Relaxed structures: P6/mmm YCu5(0001) on Im-3m W(111)

3 cells of YCu5(0001) on 4 of W(111), with [01-10] along [10-1]; the film is strained by +3.3% and +3.3% in the plane and −2.4% along its normal. The learned potential PET-MAD placed the film on the substrate, for up to three pairs of terminations. DFT then relaxed up to 6 Å on each side of the interface, with the rest of the substrate held and the rest of the film rigid, and the same atoms of each slab alone.

The interface (45 Cu, 52 W and 9 Y atoms), relaxed in r2SCAN+rVV10:
106
Lattice="8.9346 0 0 -4.4673 7.7376 0 0 0 35.84" pbc="T T F"
W -2.229 3.865 7.011
W 2.238 3.865 7.011
W -4.463 7.734 7.011
W 0.005 7.734 7.011
W 2.24 1.286 7.741
W 6.708 1.286 7.741
W 0.007 5.154 7.741
W 4.474 5.154 7.741
W 0.004 2.573 8.528
W 4.471 2.573 8.528
W -2.229 6.442 8.528
W 2.238 6.442 8.528
W -2.23 3.867 9.498
W 2.238 3.867 9.498
W -4.463 7.735 9.498
W 0.004 7.735 9.498
W 2.237 1.288 10.414
W 6.704 1.288 10.414
W 0.003 5.157 10.414
W 4.47 5.157 10.414
W 0.002 2.579 11.324
W 4.469 2.579 11.324
W -2.232 6.447 11.324
W 2.235 6.447 11.324
W 0 0 12.247
W 4.467 0 12.247
W -2.234 3.869 12.247
W 2.234 3.869 12.247
W 2.232 1.292 13.174
W 6.702 1.289 13.157
W 0 5.154 13.174
W 4.467 5.157 13.175
W 0.001 2.578 14.07
W 4.46 2.59 14.067
W -2.241 6.444 14.063
W 2.24 6.44 14.065
W 4.462 -0.001 14.949
W -0.001 0.004 15.024
W -2.235 3.871 15.02
W 2.22 3.864 15.013
W 6.697 1.284 15.81
W 2.218 1.283 15.908
W -0.013 5.149 15.9
W 4.476 5.165 15.888
W -0.051 2.552 16.823
W 4.468 2.598 16.791
W 2.25 6.448 16.793
W -2.249 6.45 16.78
W -0.023 7.73 17.485
W 2.181 3.848 17.58
W 6.683 3.896 17.742
W -4.46 7.723 17.779
Cu 6.696 1.318 18.352
Cu 4.279 5.109 18.578
Cu 2.334 1.268 18.727
Cu 0.036 5.279 18.686
Cu -2.576 6.172 19.176
Cu 0.064 2.704 19.253
Cu 4.627 2.685 19.26
Cu 2.294 6.661 19.259
Cu 4.753 0.302 19.823
Cu 4.296 6.767 20.674
Y 2.435 4.112 20.768
Cu 5.582 4.366 20.773
Cu 1.058 1.407 20.949
Cu -0.662 4.307 20.9
Y 6.942 1.593 21.12
Cu 3.691 1.742 21.212
Cu 0.97 6.381 21.193
Y -1.831 6.863 21.503
Cu 0.156 2.83 22.871
Cu 4.722 5.471 22.903
Cu 2.53 6.694 22.934
Cu 0.197 0.255 22.963
Cu 4.795 0.324 22.989
Cu 4.696 2.945 22.956
Cu -2.044 4.152 22.966
Cu 2.361 1.624 23.097
Cu 0.208 5.329 23.094
Y 6.899 1.553 24.887
Y 2.431 4.132 24.887
Y -2.036 6.712 24.887
Cu 0.942 1.555 24.959
Cu 3.92 1.554 24.96
Cu -0.547 4.133 24.96
Cu 5.409 4.134 24.959
Cu 0.942 6.714 24.959
Cu 3.92 6.712 24.96
Cu 0.198 0.263 26.914
Cu 4.664 0.263 26.914
Cu 2.431 1.553 26.914
Cu 0.197 2.843 26.914
Cu 4.665 2.842 26.914
Cu -2.036 4.132 26.914
Cu 0.198 5.421 26.914
Cu 4.664 5.422 26.914
Cu 2.431 6.711 26.914
Y 6.895 1.55 28.595
Y 2.428 4.13 28.595
Y -2.039 6.709 28.595
Cu 0.938 1.554 28.875
Cu 3.919 1.551 28.878
Cu -0.549 4.13 28.878
Cu 5.405 4.133 28.875
Cu 0.938 6.712 28.875
Cu 3.919 6.709 28.878

The strained slab of P6/mmm YCu5(0001) alone (45 Cu and 9 Y atoms), relaxed in r2SCAN+rVV10:
54
Lattice="8.9346 0 0 -4.4673 7.7376 0 0 0 23.04" pbc="T T F"
Cu 0.152 0.253 6.648
Cu 4.618 0.253 6.639
Cu 2.385 1.542 6.639
Cu 0.151 2.832 6.639
Cu 4.619 2.832 6.648
Cu -2.082 4.121 6.639
Cu 0.152 5.411 6.648
Cu 4.618 5.411 6.639
Cu 2.385 6.7 6.639
Y 6.853 1.542 8.395
Y 2.386 4.121 8.395
Y -2.082 6.7 8.395
Cu 0.901 1.549 8.548
Cu 3.871 1.536 8.548
Cu -0.596 4.115 8.548
Cu 5.368 4.128 8.548
Cu 0.901 6.708 8.548
Cu 3.871 6.694 8.548
Cu 0.153 0.253 10.482
Cu 4.62 0.253 10.491
Cu 2.386 1.542 10.491
Cu 0.152 2.832 10.491
Cu 4.62 2.832 10.482
Cu -2.081 4.121 10.491
Cu 0.153 5.411 10.482
Cu 4.62 5.412 10.491
Cu 2.386 6.701 10.491
Cu 0.898 1.543 12.444
Cu 3.876 1.542 12.445
Y 6.854 1.541 12.372
Cu -0.592 4.121 12.445
Y 2.387 4.121 12.372
Cu 5.365 4.123 12.444
Y -2.08 6.7 12.372
Cu 0.898 6.702 12.444
Cu 3.876 6.7 12.445
Cu 0.154 0.251 14.399
Cu 4.62 0.252 14.399
Cu 2.387 1.541 14.399
Cu 0.153 2.831 14.399
Cu 4.621 2.83 14.399
Cu -2.08 4.12 14.399
Cu 0.154 5.41 14.399
Cu 4.62 5.41 14.399
Cu 2.387 6.699 14.399
Y 6.851 1.539 16.08
Y 2.384 4.118 16.08
Y -2.084 6.697 16.08
Cu 0.894 1.542 16.36
Cu 3.874 1.539 16.364
Cu -0.593 4.118 16.364
Cu 5.361 4.121 16.36
Cu 0.894 6.7 16.36
Cu 3.875 6.697 16.364

The interface (45 Cu, 52 W and 9 Y atoms), relaxed in r2SCAN+rVV10:
106
Lattice="8.9346 0 0 -4.4673 7.7376 0 0 0 35.84" pbc="T T F"
W -2.229 3.865 6.976
W 2.238 3.865 6.976
W -4.463 7.734 6.976
W 0.005 7.734 6.976
W 2.24 1.286 7.706
W 6.708 1.286 7.706
W 0.007 5.154 7.706
W 4.474 5.154 7.706
W 0.004 2.573 8.493
W 4.471 2.573 8.493
W -2.229 6.442 8.493
W 2.238 6.442 8.493
W -2.23 3.867 9.463
W 2.238 3.867 9.463
W -4.463 7.735 9.463
W 0.004 7.735 9.463
W 2.237 1.288 10.379
W 6.704 1.288 10.379
W 0.003 5.157 10.379
W 4.47 5.157 10.379
W 0.002 2.579 11.289
W 4.469 2.579 11.289
W -2.232 6.447 11.289
W 2.235 6.447 11.289
W 0 0 12.212
W 4.467 0 12.212
W -2.234 3.869 12.212
W 2.234 3.869 12.212
W 2.228 1.282 13.141
W 6.711 1.284 13.142
W 0.003 5.157 13.134
W 4.472 5.167 13.14
W 0.001 2.57 14.03
W 4.465 2.58 14.008
W -2.241 6.452 14.027
W 2.242 6.452 14.03
W -2.225 3.871 14.925
W 2.229 3.871 14.924
W 0.002 7.729 14.925
W 8.931 0.002 14.999
W 2.217 1.272 15.912
W 6.73 1.273 15.915
W 0.003 5.156 15.869
W 4.474 5.181 15.912
W 4.466 2.58 16.652
W 0.004 2.613 16.776
W -2.207 6.433 16.775
W 2.207 6.428 16.776
W 4.463 0.062 17.472
W 2.293 3.835 17.492
W 6.645 3.841 17.473
W -4.46 7.732 17.614
Cu 2.481 0.021 19.097
Cu 6.453 0.025 19.089
Cu 1.264 2.131 19.096
Cu 7.669 2.131 19.087
Cu 3.249 5.576 19.1
Cu 5.681 5.576 19.093
Y 0.004 5.154 19.182
Y 4.466 2.577 19.647
Y -0.002 0.004 20.603
Cu -2.195 3.889 20.875
Cu 2.189 3.891 20.871
Cu -0.004 7.684 20.878
Cu 2.367 1.363 21.213
Cu 6.564 1.362 21.216
Cu -0.01 2.792 21.186
Cu 4.465 5.006 21.214
Cu -2.055 6.335 21.185
Cu 2.048 6.346 21.191
Cu 5.902 0.008 23.088
Cu 1.495 2.605 23.082
Cu 7.407 2.607 23.087
Cu 2.949 5.118 23.082
Cu 5.963 5.138 23.09
Cu -1.482 7.728 23.09
Y -0.01 5.156 23.159
Y 4.446 2.581 23.272
Y 4.447 7.734 23.672
Cu 4.448 0 25.092
Cu 2.215 1.289 25.091
Cu 6.679 1.29 25.093
Cu -0.02 2.579 25.092
Cu 2.212 3.869 25.093
Cu 6.682 3.869 25.091
Cu 4.448 5.158 25.092
Cu -2.255 6.448 25.093
Cu 2.215 6.448 25.091
Cu 2.96 0.002 27.029
Cu 5.936 0 27.03
Cu 1.469 2.579 27.03
Cu 7.427 2.581 27.029
Cu 2.96 5.16 27.029
Cu 5.936 5.158 27.03
Y 8.913 0 27.118
Y 4.446 2.579 27.118
Y -0.022 5.159 27.118
Cu 2.209 1.287 28.916
Cu 6.676 1.291 28.915
Cu -0.023 2.575 28.916
Cu 2.209 3.87 28.915
Cu 6.677 3.866 28.916
Cu 4.444 5.154 28.916
Cu -2.259 6.45 28.915
Cu 2.209 6.445 28.916
Cu -0.024 7.733 28.916

The strained slab of P6/mmm YCu5(0001) alone (45 Cu and 9 Y atoms), relaxed in r2SCAN+rVV10:
54
Lattice="8.9346 0 0 -4.4673 7.7376 0 0 0 23.04" pbc="T T F"
Cu 5.942 0.02 6.669
Cu 1.472 2.597 6.67
Cu 7.405 2.556 6.669
Cu 2.938 5.138 6.669
Cu 5.94 5.18 6.669
Cu -1.532 7.715 6.669
Y 4.438 2.579 6.892
Y -0.028 5.157 6.891
Y 4.439 7.737 6.893
Cu 2.205 1.288 8.624
Cu 6.672 1.289 8.627
Cu -0.029 2.578 8.624
Cu 2.205 3.868 8.625
Cu 6.672 3.868 8.624
Cu 4.439 5.157 8.624
Cu -2.262 6.447 8.627
Cu 2.204 6.447 8.624
Cu -0.029 7.736 8.623
Cu 5.931 0.005 10.583
Cu 1.464 2.585 10.583
Y 4.439 2.578 10.623
Cu 7.414 2.572 10.583
Y -0.028 5.157 10.624
Cu 2.947 5.15 10.583
Cu 5.931 5.163 10.583
Cu -1.52 7.73 10.583
Y 4.439 7.737 10.622
Cu 2.207 1.289 12.539
Cu 6.671 1.289 12.541
Cu -0.027 2.578 12.54
Cu 2.204 3.869 12.541
Cu 6.675 3.868 12.539
Cu 4.44 5.157 12.54
Cu -2.263 6.448 12.541
Cu 2.207 6.447 12.539
Cu -0.027 7.736 12.54
Cu 2.952 0.001 14.476
Cu 1.461 2.578 14.477
Cu 7.419 2.58 14.476
Cu 2.952 5.16 14.476
Cu 5.928 5.157 14.477
Cu 1.461 7.737 14.477
Y 8.905 -0.001 14.566
Y 4.438 2.579 14.566
Y -0.03 5.158 14.566
Cu 2.202 1.286 16.363
Cu 6.668 1.29 16.363
Cu -0.031 2.574 16.364
Cu 2.201 3.87 16.363
Cu 6.669 3.865 16.363
Cu 4.436 5.153 16.364
Cu -2.267 6.449 16.363
Cu 2.202 6.445 16.363
Cu -0.031 7.732 16.364
